Relaxed surfaces of RbHf2N3 (I4/mmm)

Miller indices refer to the conventional cell with roughly a = 4.1 Å, c = 11.0 Å. A slab's termination, or an adsorbate's site, needn't be the most stable one. Unless it was free, the lattice is the bulk crystal's, which may come from another functional.

A (101) slab (16 Hf, 24 N and 8 Rb atoms), relaxed in r2SCAN:
48
Lattice="6.1823 0 0 2.7782 7.8093 0 0 0 31.3929" pbc="T T F"
Rb 6.089 0.009 7.747
N 3.118 1.064 8.945
N 4.493 5.02 8.993
Hf 4.349 2.869 9.26
Hf 5.761 6.731 9.314
N 6.127 2.155 9.805
N 7.579 6.17 9.85
Hf 1.731 1.591 10.524
Hf 3.123 5.479 10.556
N 3.13 3.276 10.873
N 4.503 7.204 10.881
Rb 4.803 0.505 11.821
Rb 6.201 4.378 11.794
N 1.678 1.606 12.764
N 3.085 5.497 12.784
Hf 3.036 3.315 13.061
Hf 4.425 7.226 13.058
N 4.79 2.698 13.766
N 6.18 6.596 13.756
Hf 6.547 2.071 14.464
Hf 7.937 5.973 14.464
N 1.702 3.792 14.73
N 3.092 7.699 14.731
Rb 3.405 0.985 15.7
Rb 4.792 4.896 15.693
N 6.495 2.089 16.662
N 7.884 5.992 16.662
Hf 1.65 3.81 16.929
Hf 3.039 7.718 16.929
N 3.407 3.183 17.627
N 4.796 7.095 17.637
Hf 5.161 2.566 18.332
Hf 6.551 6.464 18.335
N 5.113 0.384 18.609
N 6.519 4.276 18.629
Rb 1.996 1.504 19.599
Rb 3.395 5.376 19.572
N 5.068 2.605 20.52
N 6.473 6.487 20.512
Hf 5.074 0.403 20.836
Hf 6.467 4.291 20.869
N 3.397 7.521 21.543
N 2.07 3.727 21.588
Hf 3.848 3.012 22.133
Hf 5.214 6.96 22.079
N 3.704 0.861 22.4
N 5.079 4.818 22.448
Rb 2.109 5.872 23.646

A (101) slab (8 Hf, 12 N and 4 Rb atoms), relaxed in r2SCAN with the first 9 atoms held:
24
Lattice="4.1444 0 0 -2.0722 5.8247 0 0 0 30.4246" pbc="T T F"
N 2.072 1.069 12.792
Hf 0 1.75 13.051
N 0 3.613 13.76
Hf 0 5.476 14.469
N 0 0.332 14.728
Rb 2.072 2.876 15.696
N 0 5.42 16.665
Hf 0 0.276 16.924
N 0 2.139 17.633
Rb 2.072 5.738 7.659
N 2.072 2.575 8.961
Hf 0 3.154 9.29
N 0 5.097 9.756
Hf 2.072 1.112 10.579
N 0 1.825 10.849
Rb 2.072 4.372 11.855
Hf 0 3.998 18.37
N 2.072 4.7 18.578
Rb 2.072 1.389 19.61
N 0 3.928 20.506
Hf 2.072 4.659 20.872
N 0 0.744 21.472
Hf 0 2.594 22.148
N 2.072 3.179 22.356

A (100) slab (10 Hf, 15 N and 5 Rb atoms), relaxed in r2SCAN:
30
Lattice="4.1444 0 0 0 10.8872 0 0 0 24.1887" pbc="T T F"
Rb 0 0 7.61
N 2.072 2.772 7.984
N 2.072 8.116 7.984
Hf 0 3.493 8.067
N 0 5.444 8.111
Hf 0 7.394 8.067
N 2.072 0 9.873
Hf 2.072 1.995 9.97
N 0 2.77 10.016
N 0 8.117 10.016
Hf 2.072 8.893 9.97
Rb 2.072 5.444 10.053
Rb 0 0 12.094
N 2.072 2.699 12.094
Hf 0 3.457 12.094
N 0 5.444 12.094
Hf 0 7.43 12.094
N 2.072 8.188 12.094
Rb 2.072 5.444 14.136
Hf 2.072 1.995 14.219
N 0 2.77 14.173
N 0 8.117 14.173
Hf 2.072 8.893 14.219
N 2.072 0 14.316
Hf 0 3.493 16.122
N 0 5.444 16.078
Hf 0 7.394 16.122
N 2.072 2.772 16.205
N 2.072 8.116 16.205
Rb 0 0 16.579

A (103) slab (20 Hf, 30 N and 10 Rb atoms), relaxed in r2SCAN:
60
Lattice="4.1444 0 0 0 16.5261 0 0 0 29.5512" pbc="T T F"
Rb 0 15.04 7.327
Hf 2.072 1.519 8.305
N 0 2.141 8.265
Hf 0 9.45 8.436
N 2.072 10.161 8.429
N 2.072 16.071 8.804
N 0 7.575 9.092
Rb 2.072 5.49 9.188
N 2.072 1.925 10.255
N 0 10.031 10.389
Rb 0 13.243 10.4
Hf 0 2.316 10.524
Hf 2.072 10.364 10.61
Hf 2.072 16.409 10.807
Hf 0 8.017 11.036
N 0 0.322 11.378
N 2.072 8.478 11.572
N 0 3.8 11.844
N 2.072 11.959 11.904
N 2.072 15.142 12.595
N 0 6.976 12.931
Hf 0 15.646 13.204
Rb 2.072 2.151 13.339
Hf 2.072 7.391 13.434
Hf 0 4.932 13.494
Rb 0 10.321 13.484
Hf 2.072 13.157 13.49
N 0 13.645 14.088
N 2.072 5.374 14.153
N 0 0.452 14.645
N 2.072 8.748 14.906
N 0 3.826 15.399
N 2.072 12.081 15.463
Hf 0 1.809 16.117
Hf 2.072 4.267 16.057
Hf 0 12.568 16.061
Rb 2.072 15.405 16.068
Rb 0 7.048 16.212
Hf 2.072 10.08 16.348
N 2.072 2.224 16.621
N 0 10.583 16.956
N 0 13.767 17.647
N 2.072 5.399 17.708
N 0 0.721 17.979
N 2.072 8.878 18.174
Hf 2.072 1.183 18.516
Hf 0 9.317 18.744
Hf 0 15.362 18.941
Hf 2.072 6.884 19.028
Rb 2.072 12.483 19.151
N 2.072 15.695 19.162
N 0 7.275 19.297
Rb 0 3.71 20.363
N 2.072 1.625 20.459
N 0 9.654 20.747
N 0 15.564 21.122
Hf 2.072 16.276 21.116
Hf 0 7.681 21.247
N 2.072 7.059 21.286
Rb 2.072 10.686 22.224

A (112) slab (10 Hf, 15 N and 5 Rb atoms), relaxed in r2SCAN:
30
Lattice="5.861 0 0 0 6.1823 0 0 0 28.111" pbc="T T F"
Hf 0 2.842 8.177
Rb 2.931 4.873 8.579
N 0 4.709 8.852
N 1.391 1.756 9.019
N 4.47 1.756 9.019
Hf 0 0.299 9.885
Hf 2.931 1.687 10.492
N 2.931 3.434 11.43
N 1.462 0.293 11.472
N 4.399 0.293 11.472
Rb 0 3.404 11.526
Hf 2.931 5.169 12.398
Hf 0 0.25 13.119
N 0 2.015 14.055
Rb 2.931 2.015 14.055
N 1.465 5.106 14.055
N 4.396 5.106 14.055
Hf 0 3.78 14.992
Hf 2.931 5.043 15.713
Rb 0 0.626 16.585
N 1.462 3.737 16.639
N 4.399 3.737 16.639
N 2.931 0.596 16.681
Hf 2.931 2.343 17.619
Hf 0 3.731 18.226
N 1.391 2.274 19.092
N 4.47 2.274 19.092
N 0 5.503 19.259
Rb 2.931 5.339 19.532
Hf 0 1.188 19.934
